Relaxed surfaces of La3SnO2 (I4/mmm)

Miller indices refer to the conventional cell with roughly a = 4.8 Å, c = 12.2 Å. A slab's termination, or an adsorbate's site, needn't be the most stable one. Unless it was free, the lattice is the bulk crystal's, which may come from another functional.

A (323) slab (27 La, 18 O and 9 Sn atoms), relaxed in r2SCAN+rVV10 with the first 22 atoms held:
54
Lattice="9.7405 0 0 3.3342 11.4049 0 0 0 27.4819" pbc="T T F"
O 10.621 7.112 11.623
Sn 9.741 3.045 11.739
O 12.194 10.384 11.854
La 6.059 4.221 12.056
La 2.377 5.396 12.373
La 8.436 6.571 12.69
O 2.301 0.408 12.891
Sn 4.754 7.746 13.006
O 3.874 3.68 13.122
La 10.813 8.922 13.323
La 7.132 10.097 13.64
La 3.45 11.272 13.957
O 7.055 5.109 14.159
Sn 6.175 1.042 14.274
O 8.628 8.381 14.39
La 2.493 2.218 14.591
La 8.552 3.393 14.908
La 4.87 4.568 15.225
O 11.81 9.81 15.426
Sn 10.929 5.743 15.542
O 10.049 1.677 15.658
La 7.247 6.919 15.859
O 8.89 4.232 8.218
La 1.038 2.763 8.583
La 6.743 3.742 8.702
Sn 3.42 5.076 9.249
O 2.294 1.229 9.542
O 4.193 9.057 9.497
La 9.478 5.924 9.613
La 5.764 7.449 9.888
La 11.845 8.55 10.082
O 7.249 5.511 10.316
O 5.939 2.451 10.431
Sn 8.416 9.505 10.552
La 4.648 10.929 10.728
La 7.274 0.647 11.162
La 3.68 1.946 11.219
La 3.627 8.095 16.09
La 9.637 9.34 16.526
Sn 5.922 10.706 16.638
O 5.029 6.34 16.789
O 3.597 3.236 16.936
La 8.948 0.125 17.195
La 5.171 1.475 17.386
La 1.371 2.911 17.739
O 8.187 7.838 17.873
Sn 7.485 3.779 18.058
O 10.043 11.142 18.112
La 4.064 5.263 18.595
La 9.942 6.265 18.74
O 1.879 4.67 19.013
La 6.594 8.837 19.073
Sn 2.724 8.469 19.207
La 10.293 10.514 20.17

A (109) slab (48 La, 32 O and 16 Sn atoms), relaxed in r2SCAN+rVV10 with the first 38 atoms held:
96
Lattice="9.624 0 0 -2.406 22.4919 0 0 0 26.0495" pbc="T T F"
La 0 12.555 11.073
La 4.812 12.555 11.073
La 0 0.15 11.398
La 4.812 0.15 11.398
O 0 2.641 11.367
O 4.812 2.641 11.367
Sn 2.406 10.238 11.724
Sn 7.218 10.238 11.724
La 0 20.326 12.049
La 4.812 20.326 12.049
O 0 17.836 12.08
O 4.812 17.836 12.08
La 0 7.922 12.374
La 4.812 7.922 12.374
La 2.406 18.01 12.699
La 7.218 18.01 12.699
O 2.406 20.5 12.669
O 7.218 20.5 12.669
Sn 2.406 5.606 13.025
Sn 7.218 5.606 13.025
O 0 13.203 13.381
O 4.812 13.203 13.381
La 0 15.693 13.35
La 4.812 15.693 13.35
La 0 3.289 13.675
La 4.812 3.289 13.675
La 2.406 13.377 14.001
La 7.218 13.377 14.001
O 2.406 15.867 13.97
O 7.218 15.867 13.97
Sn 2.406 0.973 14.326
Sn 7.218 0.973 14.326
O 0 8.57 14.682
O 4.812 8.57 14.682
La 0 11.061 14.651
La 4.812 11.061 14.651
La 2.406 21.148 14.977
La 7.218 21.148 14.977
O 7.227 9.968 8.116
Sn 0.018 1.439 8.219
La 7.22 12.244 8.289
O 2.417 9.511 8.369
La 2.41 11.766 8.479
La -0.137 21.648 8.528
La 4.958 21.655 8.524
O 4.868 11.74 8.706
O -0.041 11.751 8.694
La -0.247 9.441 8.875
La 5.062 9.424 8.868
Sn 2.41 19.568 9.418
O 2.43 4.774 9.536
Sn 7.219 19.493 9.484
O 7.171 4.588 9.594
La 2.385 7.245 9.643
La 0.063 4.579 9.702
O 0.02 7.127 9.748
La 0.019 17.197 9.803
La 4.794 17.194 9.805
O 4.764 7.205 9.905
La 7.243 6.865 9.997
La 4.733 4.731 10.066
Sn 2.407 14.875 10.617
Sn 7.219 14.9 10.591
La 2.361 2.453 10.676
La 7.265 2.473 10.677
O 0.033 22.43 10.715
O 4.78 22.422 10.696
O 7.185 11.273 15.335
La 2.359 8.738 15.373
La 7.263 8.758 15.374
O 2.438 11.281 15.353
Sn 4.811 18.828 15.433
Sn -0.001 18.803 15.458
La 4.891 6.48 15.983
O 4.86 4.007 16.144
La 2.381 4.346 16.053
La 2.424 16.509 16.245
La 7.199 16.506 16.246
O -0.02 4.084 16.301
La -0.063 6.632 16.348
La 7.239 3.966 16.407
O 7.194 6.437 16.514
O 2.453 6.623 16.455
Sn 4.808 14.135 16.632
Sn -0.001 14.21 16.565
La 0.247 1.77 17.174
La 4.562 1.787 17.181
O 2.35 21.963 17.343
O 7.259 21.952 17.356
La 2.26 12.048 17.525
La 7.355 12.055 17.521
La 4.808 21.937 17.57
O 7.207 1.7 17.68
Sn -0.018 9.772 17.831
La -0.002 21.459 17.76
O 2.397 1.243 17.933

A (321) slab (48 La, 32 O and 16 Sn atoms), relaxed in r2SCAN+rVV10:
96
Lattice="13.9381 0 0 -1.3375 15.2322 0 0 0 26.2532" pbc="T T F"
La 10.702 10.81 8.049
La 3.719 10.874 8.078
Sn 5.214 2.474 8.169
La 3.689 5.335 8.298
La 10.647 5.406 8.515
O 1.746 4.096 8.606
O 8.814 4.053 8.657
O 5.538 6.427 8.983
O 12.579 6.392 9.036
Sn 9.012 8.386 9.087
Sn 1.99 8.49 9.098
La 3.159 14.635 9.089
La 8.452 1.927 9.242
La 9.849 14.481 9.181
La 1.923 2.014 9.375
O 5.276 10.349 9.549
O 12.258 10.378 9.536
O 9.714 12.223 9.678
O 2.757 12.283 9.701
La 7.196 5.151 9.898
La 7.429 11.345 9.914
La 0.467 11.45 9.873
La 0.351 5.21 10.027
La 5.362 8.101 10.471
La 12.391 8.136 10.489
Sn -1.182 14.398 10.583
O 10.278 0.796 10.739
Sn 5.87 14.251 10.687
O 3.319 0.73 10.962
La 12.302 2.041 11.272
O 7.511 3.039 11.286
O 0.496 3.071 11.305
La 5.314 2.038 11.36
La 4.104 11.301 11.53
La 11.1 11.308 11.529
Sn 3.613 4.917 11.722
Sn 10.669 4.976 11.848
O -0.081 6.71 12.042
O 6.866 6.689 12.02
La 2.038 7.863 12.29
La 8.988 7.854 12.289
La 1.901 13.886 12.269
La 8.881 13.853 12.297
O 4.127 9.06 12.587
O 11.075 9.088 12.585
La 8.94 1.741 12.777
La 1.892 1.766 12.873
Sn 0.327 10.842 13.099
Sn 7.29 10.793 13.154
La 7.062 4.637 13.381
La 0.014 4.662 13.477
O 10.48 12.547 13.668
O 3.489 12.575 13.666
La 5.716 7.75 13.985
La 12.674 7.783 13.956
La 5.579 13.772 13.963
La 12.567 13.781 13.965
O 0.751 14.946 14.233
O 7.697 14.926 14.211
Sn 12.224 1.427 14.406
Sn 5.341 1.486 14.531
La 3.513 10.334 14.723
La 10.454 10.327 14.724
O 8.458 3.332 14.948
La 3.64 4.365 14.893
O 1.443 3.364 14.967
La 10.59 4.362 14.981
O 5.635 5.673 15.292
O 12.615 5.607 15.514
Sn 1.746 7.384 15.566
Sn 8.799 7.238 15.67
La 2.255 13.534 15.782
La 9.164 13.499 15.764
La 8.603 1.193 16.226
La 0.187 10.291 16.339
La 1.758 1.252 16.355
La 7.15 10.185 16.38
O 4.859 9.353 16.552
O 11.841 9.412 16.575
O 2.34 11.286 16.704
O 9.296 11.258 16.718
La 7.031 4.389 16.878
La 0.502 4.476 17.011
La 11.706 7.154 17.072
O 10.314 0.011 17.218
La 4.458 7 17.164
Sn 5.627 13.146 17.155
Sn 12.543 13.249 17.166
O 2.079 15.208 17.27
O 7.208 2.307 17.647
O 0.14 2.35 17.597
La 12.246 0.997 17.738
La 5.265 1.068 17.955
Sn 3.74 3.929 18.084
La 3.898 10.762 18.175
La 10.853 10.825 18.204

A (118) slab (48 La, 32 O and 16 Sn atoms), relaxed in r2SCAN+rVV10:
96
Lattice="6.8052 0 0 0 29.8149 0 0 0 26.7455" pbc="T T F"
La 0 29.617 7.984
Sn 3.403 0.147 8.262
La 1.695 20.994 8.626
La 5.11 20.994 8.626
O 0 22.422 8.555
La 1.68 6.004 8.698
La 5.125 6.004 8.698
O 3.403 7.386 8.656
O 0 19.327 8.689
O 3.403 4.418 8.825
La 3.403 26.795 9.246
La 0 11.443 9.271
Sn 3.403 11.956 9.474
O 3.403 19.48 9.577
Sn 0 26.951 9.614
O 0 4.516 9.808
La 1.747 2.772 9.889
La 5.059 2.772 9.889
O 0 0.979 9.967
La 1.708 17.793 9.967
La 5.097 17.793 9.967
O 3.403 16.053 10.067
La 0 23.824 10.428
La 3.403 8.839 10.499
Sn 3.403 23.618 10.674
Sn 0 8.576 10.757
O 0 16.253 10.821
La 1.76 14.524 11.103
La 5.045 14.524 11.103
O 0 12.651 11.174
O 3.403 1.642 11.385
O 3.403 27.648 11.406
La 1.711 29.554 11.369
La 5.094 29.554 11.369
Sn 0 20.431 11.888
La 3.403 20.535 11.946
La 0 5.476 12.09
Sn 3.403 5.663 12.154
O 3.403 13.396 12.589
La 1.712 11.515 12.704
La 5.094 11.515 12.704
O 0 24.554 12.746
La 1.696 26.412 12.731
La 5.109 26.412 12.731
O 0 28.266 12.689
O 3.403 9.663 12.794
Sn 3.403 17.42 13.224
La 0 17.253 13.296
La 3.403 2.617 13.45
Sn 0 2.45 13.522
La 1.691 8.355 14.041
La 5.114 8.355 14.041
O 0 10.207 13.952
La 1.707 23.273 14.014
La 5.099 23.273 14.014
O 3.403 25.131 14
O 3.403 21.419 14.056
O 0 6.474 14.157
Sn 0 14.207 14.591
La 3.403 14.394 14.656
La 0 29.15 14.799
Sn 3.403 29.254 14.857
O 0 22.037 15.339
O 0 18.228 15.36
La 1.691 20.131 15.377
La 5.114 20.131 15.377
La 1.642 5.346 15.642
La 5.163 5.346 15.642
O 3.403 7.219 15.571
O 3.403 3.617 15.925
Sn 3.403 11.294 15.989
Sn 0 26.067 16.071
La 0 11.031 16.246
La 3.403 25.861 16.318
O 0 3.817 16.678
La 1.694 2.077 16.779
La 5.111 2.077 16.779
O 3.403 18.891 16.779
O 3.403 15.354 16.937
La 1.656 17.098 16.856
La 5.149 17.098 16.856
Sn 3.403 22.734 17.132
O 0 0.39 17.169
Sn 0 7.914 17.272
La 3.403 8.427 17.475
La 0 22.89 17.499
O 0 15.452 17.92
La 1.723 13.867 18.048
La 5.083 13.867 18.048
O 3.403 0.543 18.057
O 0 12.484 18.09
La 1.708 28.691 18.12
La 5.098 28.691 18.12
O 3.403 27.263 18.191
Sn 0 19.723 18.483
La 3.403 20.068 18.762
